Relaxed structures from a DFT study of C on Si's site near the interface of nitrided SiO2 on the polar faces of 4H-SiC

They can include metastable forms and reference structures, such as a clean host or a free molecule. Learned potentials proposed many of the starting structures, and made any amorphous part.

A periodic cell (C84H3N13O62Si121, charge +1, net moment 1 μB), relaxed in r2SCAN:
283
Lattice="11.0972 0 0 -0.4268 11.089 0 -0.4669 -0.38 26.8402" pbc="T T T"
C 7.991 0.703 0.547
C 2.033 2.061 0.718
C 3.29 7.292 0.703
C 0.212 7.948 0.699
C 10.135 2.941 0.802
C 6.348 6.518 0.76
N 5.011 1.381 0.932
C 1.222 5.06 0.874
N 8.383 8.789 0.9
N 5.411 9.57 0.875
N 10.55 10.972 0.907
N 7.104 3.611 0.984
N 4.2 4.287 0.984
N 9.258 5.825 1.021
N 2.455 10.252 0.951
Si 9.733 1.137 1.306
Si 5.033 7.856 1.28
Si 1.998 8.555 1.341
Si 10.055 9.291 1.304
Si 7.11 10.011 1.255
Si 1.583 0.327 1.36
Si 6.688 1.904 1.351
Si 3.762 2.591 1.362
Si 0.77 3.333 1.425
Si 8.787 4.137 1.438
Si 5.85 4.781 1.439
Si 2.95 5.518 1.431
Si 8.057 7.079 1.409
Si 4.144 10.761 1.363
Si -0.151 6.249 1.477
C 9.688 1.133 3.217
C 6.716 1.858 3.247
C 5 7.776 3.203
C 1.995 8.505 3.246
C 10.137 9.242 3.228
C 7.134 10.03 3.191
C 1.584 0.384 3.256
C 3.718 2.595 3.267
C 0.754 3.333 3.298
C 8.845 4.089 3.313
C 5.865 4.832 3.309
C 2.888 5.568 3.305
C -0.111 6.284 3.336
C 7.99 7.06 3.288
C 4.146 10.738 3.257
Si 8.842 10.486 3.847
Si 6.282 0.142 3.878
Si 3.29 0.874 3.892
Si 0.303 1.606 3.878
Si 8.413 2.353 3.889
Si 5.434 3.093 3.893
Si 2.458 3.832 3.913
Si 10.564 4.554 3.939
Si 7.569 5.331 3.924
Si 4.591 6.067 3.906
Si 1.598 6.793 3.916
Si 9.701 7.539 3.914
Si 6.706 8.299 3.86
Si 3.717 9.009 3.866
Si 0.73 9.754 3.89
C 6.279 0.14 5.785
C 3.291 0.883 5.799
C 0.293 1.606 5.773
C 8.417 2.35 5.786
C 5.446 3.1 5.788
C 2.452 3.838 5.807
C 10.579 4.549 5.841
C 7.575 5.325 5.809
C 4.588 6.066 5.798
C 1.597 6.803 5.811
C 9.706 7.535 5.807
C 6.702 8.281 5.774
C 3.717 9.01 5.779
C 0.738 9.771 5.814
C 8.838 10.476 5.759
Si 1.581 0.425 6.423
Si 9.685 1.104 6.385
Si 6.712 1.86 6.41
Si 3.73 2.607 6.398
Si 0.766 3.292 6.429
Si 8.847 4.079 6.406
Si 5.866 4.83 6.416
Si 2.883 5.572 6.414
Si -0.11 6.296 6.42
Si 7.991 7.053 6.418
Si 5 7.788 6.415
Si 2.015 8.531 6.429
Si 10.126 9.262 6.413
Si 7.13 9.997 6.403
Si 4.144 10.734 6.409
C 3.884 2.662 8.248
C 9.678 1.091 8.271
C 6.718 1.865 8.303
C 8.856 4.082 8.281
C 5.875 4.835 8.306
C 2.883 5.577 8.296
C -0.105 6.27 8.299
C 7.999 7.048 8.314
C 4.994 7.782 8.311
C 2 8.562 8.33
C 10.139 9.264 8.31
C 7.124 9.991 8.302
C 4.135 10.737 8.309
C 1.593 0.578 8.369
C 0.862 3.151 8.365
Si 7.975 0.619 8.938
Si 5.007 1.356 8.938
Si 10.077 2.8 8.883
Si 7.141 3.592 8.937
Si 4.159 4.363 8.949
Si 1.204 5.053 8.92
Si 9.282 5.802 8.939
Si 6.284 6.56 8.946
Si 8.415 8.776 8.946
Si 5.416 9.495 8.948
Si -0.148 -0.099 8.957
C 1.672 1.967 9
Si 3.286 7.306 8.962
Si 0.305 8.014 8.96
Si 2.429 10.297 8.983
C 1.948 2.07 10.499
C 10.063 2.836 10.718
C -0.131 -0.1 10.842
C 7.976 0.634 10.832
C 4.976 1.362 10.819
C 7.128 3.599 10.828
C 4.135 4.339 10.844
C 1.163 5.122 10.765
C 9.269 5.802 10.838
C 6.27 6.548 10.84
C 8.408 8.78 10.837
C 5.408 9.487 10.847
C 3.276 7.278 10.866
C 0.276 8.023 10.865
C 2.421 10.236 10.875
Si 0.707 3.359 11.116
Si 6.688 1.877 11.444
Si 3.682 2.603 11.38
Si 8.849 4.07 11.443
Si 7.984 7.048 11.445
Si 1.574 0.385 11.476
Si 9.693 1.145 11.453
Si 5.859 4.826 11.481
Si 2.842 5.551 11.501
Si -0.127 6.286 11.498
Si 4.983 7.755 11.501
Si 1.98 8.496 11.497
Si 10.108 9.274 11.488
Si 7.113 9.998 11.464
Si 4.138 10.724 11.471
C 0.754 3.292 12.839
C 9.716 1.167 13.342
C 6.673 1.882 13.306
C 3.66 2.595 13.302
C 7.993 7.055 13.307
C 7.103 10.007 13.348
C 8.899 4.045 13.354
C 5.898 4.831 13.389
C 2.823 5.5 13.43
C -0.128 6.245 13.443
C 4.964 7.723 13.419
C 1.965 8.483 13.375
C 10.105 9.309 13.391
C 4.133 10.709 13.351
C 1.585 0.416 13.46
Si 0.354 1.828 13.886
Si 8.395 2.357 13.934
Si 2.212 3.728 13.868
Si -0.369 4.371 13.875
Si 7.661 5.328 13.933
Si 3.68 8.982 13.938
Si 6.248 0.159 13.954
Si 3.325 0.884 13.983
Si 5.405 3.125 13.968
Si 9.671 7.578 13.969
Si 6.694 8.261 13.984
Si 8.795 10.549 13.959
Si 4.55 5.965 14.062
Si 1.565 6.73 14.095
Si 0.713 9.737 14.07
C 0.736 3.293 15.164
O 7.957 5.446 15.543
H 6.705 8.255 15.464
O 3.618 0.982 15.605
O 8.372 2.193 15.57
O 3.483 8.952 15.558
O 8.539 10.742 15.589
N 6.285 0.416 15.692
N 5.334 3.109 15.725
O 4.55 5.693 15.699
N 9.501 7.777 15.675
N 0.732 9.435 15.816
N 1.634 6.801 15.867
Si 7.907 0.756 16.208
Si 5.034 1.47 16.287
H 0.713 3.279 16.252
Si 2.132 8.446 16.305
Si 8.99 6.317 16.442
Si 5.003 4.501 16.733
O 10.367 5.445 16.696
Si -0.627 8.783 16.706
Si 0.614 6.26 17.19
O 6.128 5.165 17.704
O 0.031 7.691 17.724
O 7.9 0.871 17.783
O 3.909 3.938 17.83
O 8.224 6.767 17.759
O 2.59 8.431 17.829
O 9.757 9.698 17.83
O 4.888 1.525 17.9
Si 6.873 6.341 18.531
O 1.162 5.661 18.613
O 5.953 7.667 18.694
O 0.279 0.653 18.831
Si 3.987 2.597 18.759
O 2.506 1.997 18.97
Si 10.009 10.474 19.226
Si 7.614 0.381 19.291
O 6.022 10.335 19.328
Si 2.467 8.859 19.371
O 2.077 10.428 19.378
Si 1.719 0.745 19.578
Si 5.534 8.83 19.748
O 8.998 -0.246 19.793
O 7.435 5.8 19.937
Si 0.682 6.377 20.036
O 3.945 8.77 20.003
O 7.406 1.732 20.148
O 10.141 6.212 20.117
O 1.426 7.84 20.095
O 4.627 2.809 20.217
O -0.378 9.809 20.562
Si 8.805 5.515 20.756
O 8.929 3.888 20.869
O 6.23 8.441 21.147
O 1.414 0.865 21.178
Si 7.917 2.708 21.349
O 1.194 5.656 21.398
Si 5.126 2.619 21.742
Si 0.208 10.671 21.833
O 6.546 3.387 21.908
O 5.434 1.075 22.153
O 8.573 6.136 22.221
O 7.591 10.425 22.16
O 8.648 1.835 22.506
Si 6.604 9.203 22.506
O 10.524 0.04 22.778
O 3.983 3.125 22.751
O 1.262 9.902 22.799
Si 8.968 0.325 23.002
Si 1.298 5.783 23.002
O 5.306 9.808 23.251
Si 5.277 0.237 23.53
Si 7.731 6.611 23.494
O 2.358 6.918 23.45
O 7.337 8.164 23.458
O 1.83 4.373 23.557
O 6.397 5.707 23.67
O -0.092 6.135 23.741
O 3.717 0.227 23.871
Si 3.187 3.664 24.039
Si 2.036 10.356 24.157
O 8.622 0.009 24.572
O 4.593 7.319 24.722
O 6.137 0.868 24.777
O 4.2 4.681 24.788
Si 5.3 5.861 24.835
O 8.637 6.534 24.813
Si 2.995 7.525 24.797
O 2.573 9.059 24.936
O 1.507 0.129 25.13
O 2.654 2.535 25.073
Si 10.128 6.054 25.097
O -0.051 2.16 25.212
O 8.27 2.369 25.355
Si 7.6 0.866 25.506
O 9.986 4.472 25.471
Si 1.428 1.653 25.676
Si 9.736 2.913 25.819
O 2.52 6.707 26.13
O -0.29 7.145 26.133
O 6.14 5.854 26.214
H 0.796 4.691 26.623

A periodic cell (C84H3N13O62Si121, charge +1, net moment 1 μB), relaxed in r2SCAN:
283
Lattice="11.0972 0 0 -0.4268 11.089 0 -0.4669 -0.38 26.8402" pbc="T T T"
C 7.983 0.698 0.553
C 2.026 2.054 0.717
C 3.284 7.284 0.696
C 0.205 7.941 0.693
C 10.128 2.934 0.804
C 6.34 6.507 0.762
N 5.005 1.373 0.933
C 1.215 5.052 0.871
N 8.372 8.78 0.896
N 5.403 9.562 0.874
N 2.447 10.245 0.949
N 10.541 10.965 0.907
N 7.096 3.602 0.99
N 4.194 4.279 0.982
N 9.249 5.816 1.02
Si 9.726 1.131 1.31
Si 5.026 7.847 1.278
Si 1.992 8.545 1.332
Si 10.043 9.282 1.296
Si 7.101 10.004 1.256
Si 1.575 0.321 1.359
Si 6.679 1.897 1.36
Si 3.756 2.583 1.361
Si 0.763 3.325 1.425
Si 8.779 4.128 1.441
Si 5.842 4.769 1.446
Si 2.945 5.511 1.425
Si 8.047 7.068 1.408
Si 4.137 10.753 1.363
Si -0.16 6.24 1.472
C 9.68 1.128 3.223
C 4.993 7.768 3.201
C 1.991 8.491 3.233
C 10.123 9.23 3.216
C 7.126 10.023 3.192
C 1.575 0.373 3.257
C 6.703 1.853 3.259
C 3.708 2.586 3.264
C 0.747 3.326 3.297
C 8.836 4.08 3.317
C 5.854 4.817 3.32
C 2.883 5.56 3.297
C -0.12 6.274 3.331
C 7.978 7.048 3.288
C 4.139 10.729 3.256
Si 8.835 10.48 3.846
Si 6.274 0.134 3.881
Si 3.284 0.867 3.891
Si 0.297 1.601 3.884
Si 8.402 2.346 3.897
Si 5.412 3.08 3.915
Si 2.453 3.826 3.905
Si 10.556 4.545 3.938
Si 7.558 5.318 3.93
Si 4.585 6.059 3.905
Si 1.591 6.781 3.906
Si 9.689 7.528 3.907
Si 6.699 8.291 3.86
Si 3.709 9.001 3.862
Si 0.719 9.732 3.868
C 6.271 0.132 5.787
C 3.282 0.872 5.796
C 0.298 1.603 5.786
C 8.401 2.342 5.796
C 5.4 3.082 5.828
C 2.45 3.842 5.791
C 10.571 4.542 5.84
C 7.561 5.308 5.816
C 4.585 6.062 5.797
C 1.589 6.787 5.801
C 9.69 7.521 5.798
C 6.697 8.276 5.774
C 3.71 9.002 5.776
C 0.723 9.725 5.773
C 8.835 10.473 5.758
Si 1.577 0.37 6.385
Si 9.683 1.103 6.391
Si 6.69 1.853 6.423
Si 3.675 2.598 6.433
Si 0.78 3.308 6.428
Si 8.842 4.068 6.415
Si 5.849 4.816 6.422
Si 2.882 5.57 6.405
Si -0.121 6.292 6.41
Si 7.978 7.039 6.418
Si 4.997 7.784 6.414
Si 2.009 8.51 6.416
Si 10.113 9.247 6.406
Si 7.126 9.994 6.403
Si 4.138 10.727 6.408
C 1.54 0.228 8.24
C 9.678 1.101 8.274
C 6.659 1.869 8.315
C 8.87 4.066 8.29
C 5.847 4.805 8.313
C 2.891 5.577 8.291
C -0.122 6.284 8.289
C 7.982 7.031 8.314
C 4.998 7.783 8.31
C 2.005 8.505 8.318
C 10.111 9.239 8.303
C 7.126 9.996 8.302
C 4.133 10.733 8.308
C 3.525 2.587 8.372
C 0.923 3.22 8.362
Si -0.146 -0.114 8.936
Si 7.962 0.633 8.939
Si 10.141 2.803 8.893
Si 7.143 3.583 8.943
Si 1.203 5.116 8.908
Si 9.274 5.794 8.938
Si 6.272 6.546 8.949
Si 8.404 8.765 8.942
Si 5.423 9.502 8.948
Si 4.938 1.368 8.964
C 2.133 2.441 8.995
Si 4.139 4.361 8.968
Si 3.3 7.294 8.96
Si 0.296 8.017 8.954
Si 2.443 10.232 8.954
C 2.049 2.175 10.5
C 10.075 2.84 10.728
C -0.115 -0.08 10.829
C 7.984 0.64 10.834
C 4.99 1.372 10.841
C 7.137 3.604 10.834
C 1.168 5.133 10.754
C 9.274 5.807 10.838
C 6.278 6.555 10.842
C 8.416 8.788 10.835
C 5.415 9.493 10.847
C 4.153 4.354 10.857
C 3.282 7.285 10.864
C 0.281 8.032 10.858
C 2.43 10.25 10.851
Si 0.711 3.361 11.116
Si 1.589 0.418 11.427
Si 9.701 1.15 11.448
Si 6.702 1.881 11.45
Si 3.717 2.619 11.431
Si 8.859 4.074 11.445
Si 7.993 7.057 11.444
Si 5.876 4.836 11.489
Si 2.846 5.558 11.506
Si -0.124 6.296 11.495
Si 4.99 7.761 11.502
Si 1.983 8.509 11.491
Si 10.118 9.291 11.48
Si 7.12 10.005 11.463
Si 4.146 10.732 11.471
C 0.77 3.309 12.839
C 9.728 1.176 13.339
C 6.687 1.891 13.313
C 3.685 2.615 13.336
C 8.003 7.065 13.306
C 7.112 10.015 13.347
C 1.603 0.439 13.433
C 8.911 4.054 13.357
C 5.911 4.84 13.397
C 2.831 5.512 13.432
C -0.119 6.257 13.44
C 4.973 7.731 13.42
C 1.974 8.496 13.368
C 10.115 9.322 13.383
C 4.142 10.718 13.351
Si 0.366 1.84 13.878
Si 8.409 2.365 13.937
Si 2.224 3.741 13.878
Si -0.358 4.382 13.875
Si 7.673 5.339 13.935
Si 3.689 8.993 13.935
Si 6.258 0.167 13.956
Si 3.339 0.896 13.986
Si 5.426 3.135 13.986
Si 9.681 7.591 13.964
Si 6.704 8.27 13.983
Si 8.805 10.56 13.956
Si 4.559 5.973 14.066
Si 1.573 6.745 14.092
Si 0.723 9.755 14.055
C 0.745 3.303 15.165
O 7.967 5.461 15.544
H 6.714 8.262 15.463
O 3.628 0.984 15.611
O 8.387 2.198 15.573
O 3.491 8.963 15.555
O 8.549 10.748 15.587
N 6.295 0.42 15.695
N 5.356 3.113 15.742
O 4.554 5.693 15.702
N 9.509 7.793 15.67
N 0.74 9.455 15.804
N 1.641 6.82 15.863
Si 7.917 0.762 16.209
Si 5.043 1.473 16.294
H 0.718 3.286 16.253
Si 2.137 8.465 16.301
Si 8.998 6.334 16.441
Si 5.013 4.506 16.741
O 10.375 5.463 16.692
Si -0.619 8.803 16.698
Si 0.622 6.278 17.186
O 6.138 5.178 17.706
O 0.04 7.711 17.717
O 7.908 0.876 17.784
O 3.92 3.943 17.838
O 8.233 6.784 17.759
O 2.592 8.454 17.826
O 9.766 9.716 17.824
O 4.89 1.525 17.906
Si 6.883 6.354 18.53
O 1.167 5.676 18.608
O 5.96 7.677 18.693
O 0.283 0.665 18.837
Si 3.994 2.601 18.764
O 2.51 2.008 18.98
Si 10.013 10.483 19.226
Si 7.619 0.387 19.292
O 6.026 10.344 19.33
Si 2.47 8.871 19.371
O 2.082 10.44 19.388
Si 1.722 0.755 19.586
Si 5.538 8.838 19.748
O 9.002 -0.243 19.795
O 7.443 5.807 19.935
Si 0.687 6.386 20.034
O 3.949 8.776 20
O 10.146 6.219 20.117
O 1.43 7.849 20.093
O 7.413 1.737 20.15
O 4.637 2.811 20.221
O -0.374 9.814 20.56
Si 8.81 5.521 20.757
O 8.932 3.894 20.874
O 6.232 8.445 21.147
O 1.412 0.872 21.186
Si 7.923 2.712 21.354
O 1.199 5.66 21.393
Si 5.132 2.618 21.747
Si 0.208 10.673 21.835
O 6.551 3.387 21.916
O 5.438 1.073 22.156
O 8.572 6.143 22.221
O 7.589 10.428 22.165
O 8.654 1.837 22.509
Si 6.603 9.204 22.508
O 10.522 0.035 22.782
O 3.984 3.119 22.753
O 1.262 9.9 22.797
Si 8.968 0.325 23.007
Si 1.298 5.781 22.998
O 5.302 9.805 23.252
O 2.358 6.916 23.447
Si 5.275 0.235 23.532
O 1.829 4.369 23.549
Si 7.728 6.611 23.494
O 7.333 8.164 23.461
O 6.396 5.705 23.671
O -0.093 6.128 23.736
O 3.714 0.226 23.87
Si 3.184 3.659 24.038
Si 2.035 10.353 24.156
O 8.62 0.01 24.577
O 4.593 7.314 24.723
O 6.132 0.863 24.781
O 4.196 4.677 24.786
Si 5.298 5.855 24.836
O 8.635 6.53 24.812
Si 2.994 7.522 24.794
O 2.573 9.056 24.935
O 1.504 0.124 25.128
O 2.646 2.532 25.072
Si 10.125 6.047 25.092
O -0.059 2.153 25.213
O 8.261 2.367 25.358
Si 7.594 0.863 25.51
O 9.982 4.466 25.468
Si 1.421 1.648 25.675
Si 9.729 2.908 25.82
O 2.516 6.699 26.123
O -0.291 7.136 26.127
O 6.133 5.84 26.218
H 0.789 4.68 26.62

A periodic cell (C84H3N13O62Si121, charge +1, net moment 1 μB), relaxed in r2SCAN:
283
Lattice="11.0972 0 0 -0.4268 11.089 0 -0.4669 -0.38 26.8402" pbc="T T T"
C 7.972 0.713 0.545
C 2.011 2.072 0.713
C 3.273 7.302 0.693
C 0.196 7.962 0.688
C 10.114 2.952 0.796
C 6.329 6.529 0.759
N 4.991 1.392 0.923
C 1.201 5.073 0.865
N 8.361 8.799 0.893
N 5.392 9.58 0.867
N 2.435 10.264 0.942
N 10.528 10.984 0.899
N 7.081 3.622 0.975
N 4.179 4.3 0.975
N 9.237 5.837 1.013
Si 9.713 1.149 1.305
Si 6.666 1.916 1.348
Si 5.014 7.867 1.277
Si 1.98 8.566 1.33
Si 10.033 9.302 1.294
Si 7.09 10.021 1.252
Si 1.562 0.338 1.355
Si 3.742 2.603 1.356
Si 0.749 3.345 1.419
Si 8.763 4.149 1.43
Si 5.828 4.79 1.436
Si 2.93 5.531 1.423
Si 8.036 7.089 1.407
Si 4.125 10.772 1.356
Si -0.171 6.264 1.467
C 1.562 0.395 3.247
C 9.665 1.148 3.213
C 6.691 1.871 3.245
C 4.979 7.788 3.199
C 1.978 8.516 3.233
C 10.112 9.255 3.215
C 7.113 10.043 3.187
C 4.127 10.748 3.247
C 3.695 2.607 3.255
C 0.73 3.349 3.289
C 8.816 4.101 3.303
C 5.84 4.841 3.307
C 2.867 5.582 3.294
C -0.133 6.303 3.323
C 7.967 7.071 3.285
Si 8.822 10.501 3.842
Si 6.26 0.154 3.874
Si 3.272 0.884 3.881
Si 0.281 1.62 3.873
Si 8.387 2.366 3.887
Si 5.404 3.102 3.898
Si 2.438 3.847 3.901
Si 10.533 4.574 3.919
Si 7.541 5.341 3.922
Si 4.569 6.079 3.901
Si 1.578 6.806 3.906
Si 9.677 7.555 3.906
Si 6.684 8.312 3.857
Si 3.696 9.022 3.859
Si 0.708 9.76 3.873
C 6.258 0.151 5.782
C 3.275 0.889 5.776
C 0.276 1.626 5.767
C 8.386 2.363 5.789
C 5.399 3.105 5.798
C 2.429 3.859 5.786
C 10.536 4.582 5.807
C 7.539 5.335 5.81
C 4.566 6.08 5.795
C 1.575 6.817 5.803
C 9.677 7.556 5.8
C 6.681 8.297 5.77
C 3.698 9.023 5.774
C 0.715 9.769 5.783
C 8.819 10.494 5.755
Si 1.57 0.417 6.391
Si 9.668 1.123 6.383
Si 6.675 1.873 6.413
Si 3.682 2.611 6.403
Si 0.73 3.342 6.385
Si 8.819 4.095 6.397
Si 5.827 4.832 6.418
Si 2.862 5.585 6.405
Si -0.138 6.319 6.401
Si 7.964 7.065 6.411
Si 4.98 7.802 6.411
Si 1.994 8.546 6.418
Si 10.109 9.283 6.407
Si 7.112 10.013 6.399
Si 4.123 10.747 6.406
C 1.614 0.605 8.305
C 9.658 1.114 8.275
C 6.638 1.881 8.312
C 3.498 2.566 8.313
C 0.852 3.226 8.298
C 8.839 4.089 8.277
C 5.805 4.805 8.314
C 2.868 5.597 8.296
C -0.131 6.299 8.285
C 7.971 7.057 8.311
C 4.98 7.796 8.31
C 1.986 8.581 8.326
C 10.136 9.305 8.309
C 7.111 10.008 8.3
C 4.123 10.745 8.316
C 1.989 2.13 8.431
Si 10.112 2.82 8.844
Si -0.093 -0.031 8.941
Si 7.945 0.643 8.928
Si 4.901 1.386 8.949
Si 7.112 3.595 8.926
Si 1.183 5.079 8.87
Si 9.26 5.815 8.914
Si 6.247 6.549 8.938
Si 0.292 8.043 8.941
Si 8.411 8.8 8.934
Si 5.406 9.512 8.947
Si 4.072 4.305 8.955
Si 3.274 7.323 8.951
Si 2.409 10.333 8.964
C 10.045 2.849 10.711
C 7.975 0.641 10.828
C 7.12 3.604 10.828
C 1.15 5.145 10.752
C 9.261 5.815 10.824
C 6.265 6.55 10.839
C 8.412 8.792 10.833
C -0.104 -0.08 10.856
C 4.964 1.378 10.855
C 4.129 4.327 10.874
C 3.273 7.286 10.861
C 0.277 8.038 10.858
C 5.407 9.495 10.857
C 2.417 10.259 10.888
Si 0.643 3.418 11.029
C 1.937 2.173 11.338
Si 9.698 1.14 11.427
Si 6.692 1.877 11.448
Si 8.835 4.084 11.403
Si 7.979 7.062 11.424
Si 5.854 4.827 11.478
Si 2.848 5.556 11.485
Si -0.138 6.31 11.455
Si 4.982 7.759 11.496
Si 1.983 8.507 11.495
Si 10.116 9.293 11.475
Si 7.116 10.006 11.459
Si 4.138 10.734 11.489
Si 1.581 0.365 11.598
Si 3.734 2.615 11.559
C 1.231 2.849 12.614
C 9.755 1.159 13.316
C 6.732 1.874 13.322
C 8.925 4.042 13.334
C 8.005 7.056 13.293
C 5.927 4.818 13.398
C 2.84 5.484 13.41
C -0.111 6.245 13.424
C 4.979 7.708 13.423
C 1.983 8.453 13.385
C 10.133 9.301 13.393
C 7.132 10.002 13.35
C 4.164 10.696 13.386
C 3.807 2.593 13.474
C 1.629 0.322 13.604
Si 0.407 1.744 13.827
Si 2.316 3.699 13.824
Si 8.447 2.334 13.926
Si 10.623 4.496 13.933
Si 7.661 5.341 13.914
Si 6.288 0.151 13.971
Si 9.664 7.593 13.959
Si 6.705 8.26 13.979
Si 3.699 8.964 13.95
Si 8.829 10.542 13.951
Si 3.381 0.859 14.081
Si 5.504 3.113 14.052
Si 4.571 5.944 14.063
Si 1.599 6.708 14.088
Si 0.739 9.686 14.126
C 0.694 3.346 14.914
O 7.963 5.429 15.526
H 6.725 8.244 15.46
O 8.456 2.189 15.565
O 3.496 8.914 15.573
O 8.604 10.74 15.586
N 6.356 0.407 15.711
O 3.695 0.954 15.701
O 4.554 5.642 15.697
N 9.505 7.754 15.669
N 5.472 3.095 15.807
N 1.652 6.748 15.863
N 0.747 9.366 15.861
H 0.573 3.401 15.993
Si 7.978 0.756 16.213
Si 5.122 1.459 16.346
Si 2.153 8.389 16.318
Si 9.001 6.291 16.425
O 10.392 5.395 16.596
Si -0.621 8.735 16.729
Si 5.038 4.483 16.76
Si 0.627 6.207 17.177
O 6.13 5.189 17.731
O 0.004 7.609 17.728
O 7.969 0.88 17.788
O 3.927 3.906 17.831
O 8.276 6.705 17.771
O 2.601 8.341 17.84
O 9.76 9.644 17.853
O 4.97 1.516 17.959
Si 6.902 6.35 18.545
O 1.144 5.6 18.607
O 6.017 7.701 18.67
O 0.302 0.609 18.813
Si 4.017 2.575 18.775
O 2.543 1.943 18.95
Si 10.021 10.445 19.235
Si 7.642 0.39 19.292
O 6.043 10.351 19.316
Si 2.49 8.812 19.372
O 2.089 10.376 19.356
Si 1.744 0.699 19.561
Si 5.567 8.842 19.736
O 9.018 -0.25 19.804
O 7.437 5.817 19.96
Si 0.684 6.34 20.035
O 3.977 8.748 19.984
O 7.423 1.738 20.148
O 10.144 6.202 20.122
O 1.446 7.794 20.092
O 4.618 2.829 20.239
O -0.366 9.781 20.568
Si 8.808 5.519 20.775
O 8.929 3.893 20.878
O 6.258 8.451 21.134
O 1.436 0.832 21.158
Si 7.922 2.71 21.36
O 1.191 5.622 21.399
Si 5.125 2.623 21.759
Si 0.216 10.656 21.833
O 6.55 3.385 21.918
O 5.428 1.074 22.149
O 8.578 6.144 22.235
O 7.591 10.437 22.169
O 8.658 1.84 22.512
Si 6.606 9.21 22.504
O 10.528 0.043 22.765
O 3.984 3.126 22.769
O 1.262 9.892 22.805
Si 8.976 0.329 23.01
Si 1.291 5.777 23.004
O 5.294 9.803 23.229
O 2.343 6.924 23.439
Si 5.271 0.232 23.525
Si 7.725 6.617 23.503
O 7.331 8.17 23.46
O 1.828 4.375 23.57
O 6.394 5.71 23.671
O -0.102 6.132 23.734
O 3.711 0.226 23.869
Si 3.184 3.665 24.054
Si 2.03 10.357 24.163
O 8.631 0.015 24.579
O 4.583 7.322 24.699
O 6.137 0.856 24.766
O 4.199 4.683 24.796
Si 5.293 5.867 24.834
O 8.63 6.547 24.82
Si 2.985 7.526 24.788
O 2.567 9.061 24.941
O 1.495 0.135 25.123
O 2.646 2.533 25.078
Si 10.12 6.059 25.095
O -0.066 2.165 25.205
O 8.255 2.374 25.346
Si 7.594 0.868 25.507
O 9.971 4.477 25.462
Si 1.411 1.657 25.676
Si 9.721 2.919 25.814
O 2.516 6.705 26.118
O -0.294 7.154 26.121
O 6.13 5.875 26.212
H 0.779 4.701 26.615
